Relaxed surfaces of MgZn2O3 (P31m)

Miller indices refer to the conventional cell with roughly a = 5.6 Å, c = 5.2 Å. A slab's termination, or an adsorbate's site, needn't be the most stable one. Unless it was free, the lattice is the bulk crystal's, which may come from another functional.

A (10-10) slab with H added as an adsorbate (1 H, 4 Mg, 12 O and 8 Zn atoms, net moment 0.2 μB), relaxed in r2SCAN with the first 12 atoms held:
25
Lattice="5.1683 0 0 0 5.6266 0 0 0 22.4567" pbc="T T F"
O 3.22 2.803 5.901
O 0.631 4.695 5.932
Mg 5.104 2.927 6.007
Zn 2.469 4.494 6.202
Zn 0.037 0.021 7.507
O 0.609 1.906 7.514
Zn 2.592 1.864 7.482
O 3.217 0.007 7.569
O 3.212 2.819 9.138
Mg 0.025 2.827 9.161
O 0.61 4.703 9.177
Zn 2.587 4.694 9.212
Mg 0.021 0.023 10.784
O 3.213 0.019 10.819
O 0.612 1.895 10.798
Zn 2.6 1.895 10.762
Zn 0.01 2.895 12.351
O 3.204 2.864 12.398
O 0.612 4.749 12.454
Zn 2.604 4.75 12.499
Mg 5.107 0.009 14.022
Zn 2.706 1.886 14.007
O 3.211 0.062 14.09
O 0.647 1.875 14.072
H 0.328 2.4 14.825

A (10-10) slab (4 Mg, 12 O and 8 Zn atoms), relaxed in r2SCAN with the first 12 atoms held:
24
Lattice="5.1683 0 0 0 5.6266 0 0 0 22.4567" pbc="T T F"
O 3.22 2.803 5.901
O 0.631 4.695 5.932
Mg 5.104 2.927 6.007
Zn 2.469 4.494 6.202
Zn 0.037 0.021 7.507
O 0.609 1.906 7.514
Zn 2.592 1.864 7.482
O 3.217 0.007 7.569
O 3.212 2.819 9.138
Mg 0.025 2.827 9.161
O 0.61 4.703 9.177
Zn 2.587 4.694 9.212
Zn 2.59 1.883 10.745
Mg 0.027 0.014 10.794
O 3.214 0.007 10.817
O 0.612 1.891 10.779
Zn 0.04 2.836 12.447
O 3.22 2.823 12.386
O 0.613 4.722 12.442
Zn 2.598 4.682 12.475
Zn 2.471 1.683 13.754
Mg 5.109 0.114 13.95
O 0.631 1.884 14.022
O 3.225 5.619 14.055

A (10-10) slab (4 Mg, 12 O and 8 Zn atoms), relaxed in HSE06+D4 with the first 12 atoms held:
24
Lattice="5.1683 0 0 0 5.6266 0 0 0 22.4567" pbc="T T F"
O 3.22 2.803 5.901
O 0.631 4.695 5.932
Mg 5.104 2.927 6.007
Zn 2.469 4.494 6.202
Zn 0.037 0.021 7.507
O 0.609 1.906 7.514
Zn 2.592 1.864 7.482
O 3.217 0.007 7.569
O 3.212 2.819 9.138
Mg 0.025 2.827 9.161
O 0.61 4.703 9.177
Zn 2.587 4.694 9.212
Zn 2.585 1.883 10.737
Mg 0.021 0.016 10.783
O 3.216 0.009 10.811
O 0.608 1.886 10.766
Zn 0.033 2.837 12.435
O 3.213 2.818 12.378
O 0.607 4.721 12.422
Zn 2.59 4.673 12.463
Zn 2.473 1.687 13.755
Mg 5.1 0.117 13.918
O 0.632 1.873 13.999
O 3.225 5.619 14.034

A (10-10) slab with H added as an adsorbate (1 H, 4 Mg, 12 O and 8 Zn atoms), relaxed in HSE06+D4 with the first 12 atoms held:
25
Lattice="5.1683 0 0 0 5.6266 0 0 0 22.4567" pbc="T T F"
O 3.22 2.803 5.901
O 0.631 4.695 5.932
Mg 5.104 2.927 6.007
Zn 2.469 4.494 6.202
Zn 0.037 0.021 7.507
O 0.609 1.906 7.514
Zn 2.592 1.864 7.482
O 3.217 0.007 7.569
O 3.212 2.819 9.138
Mg 0.025 2.827 9.161
O 0.61 4.703 9.177
Zn 2.587 4.694 9.212
Mg 0.025 0.019 10.792
O 3.224 0.012 10.81
O 0.614 1.89 10.792
Zn 2.603 1.88 10.769
O 3.216 2.849 12.391
Zn 0.021 2.88 12.365
O 0.624 4.737 12.442
Zn 2.617 4.735 12.487
Zn 2.718 1.864 13.995
Mg 5.127 5.61 14.019
O 3.241 0.051 14.063
O 0.665 1.852 14.073
H 0.353 2.37 14.829

A (10-10) slab with H added as an adsorbate (1 H, 4 Mg, 12 O and 8 Zn atoms, net moment 1 μB), relaxed in HSE06+D4 with the first 12 atoms held:
25
Lattice="5.1683 0 0 0 5.6266 0 0 0 22.4567" pbc="T T F"
O 3.22 2.803 5.901
O 0.631 4.695 5.932
Mg 5.104 2.927 6.007
Zn 2.469 4.494 6.202
Zn 0.037 0.021 7.507
O 0.609 1.906 7.514
Zn 2.592 1.864 7.482
O 3.217 0.007 7.569
O 3.212 2.819 9.138
Mg 0.025 2.827 9.161
O 0.61 4.703 9.177
Zn 2.587 4.694 9.212
Mg 0.021 0.026 10.785
O 3.217 0.03 10.803
O 0.611 1.898 10.796
Zn 2.606 1.909 10.795
Zn 0.009 2.893 12.364
O 3.211 2.884 12.396
O 0.619 4.748 12.446
Zn 2.618 4.765 12.506
O 3.232 0.145 14.022
Mg 5.106 0.063 13.965
O 0.679 1.892 14.055
Zn 2.773 2.005 14.15
H 0.241 2.367 14.777
